Relaxed structures from a DFT study of the gas-phase oxidative addition Mo(CH2CHCH2)Cp(CO) + HI → MoH(CH2CHCH2)CpI(CO)

They can include metastable forms and fragments. Learned potentials proposed many of the starting structures.

A free molecule (9 C, 11 H, 1 I, 1 Mo and 1 O atoms, singlet), relaxed in ωB97X-D3(BJ):
23
pbc="F F F"
Mo 0.053 0.222 0.345
C 1.806 -0.725 -0.931
H 2.507 0.111 -0.954
H 1.571 -1.196 -1.889
C 1.611 -1.467 0.232
H 1.191 -2.476 0.162
C 1.715 -0.823 1.51
H 2.479 -0.058 1.655
H 1.515 -1.426 2.399
C -1.706 1.663 -0.083
H -1.968 2.476 0.59
C -2.164 0.315 -0.007
H -2.893 -0.061 0.708
C -1.565 -0.435 -1.083
H -1.771 -1.472 -1.341
C -0.753 0.48 -1.818
H -0.173 0.255 -2.71
C -0.85 1.757 -1.208
H -0.314 2.649 -1.522
C -0.743 -1.196 1.489
O -1.224 -1.985 2.164
H -0.185 1.019 1.799
I 1.86 2.373 0.493

The reactants' complex (9 C, 11 H, 1 I, 1 Mo and 1 O atoms, singlet), relaxed in ωB97X-D3(BJ):
23
pbc="F F F"
Mo -0.15 0.202 0.172
C 1.152 -1.182 1.341
H 1.877 -0.784 2.059
H 1.564 -1.951 0.678
C -0.204 -1.353 1.765
H -0.558 -1.055 2.756
C -1.09 -1.787 0.749
H -0.711 -2.491 0
H -2.154 -1.908 0.981
C 1.303 -0.319 -1.571
H 2.081 -1.075 -1.481
C 1.428 1.055 -1.198
H 2.328 1.529 -0.81
C 0.186 1.708 -1.496
H -0.026 2.771 -1.397
C -0.691 0.714 -2.032
H -1.716 0.882 -2.363
C 0.003 -0.523 -2.095
H -0.403 -1.466 -2.459
C 0.344 1.443 1.59
O 0.64 2.216 2.398
I -2.674 0.999 0.783
H -2.529 2.376 1.63
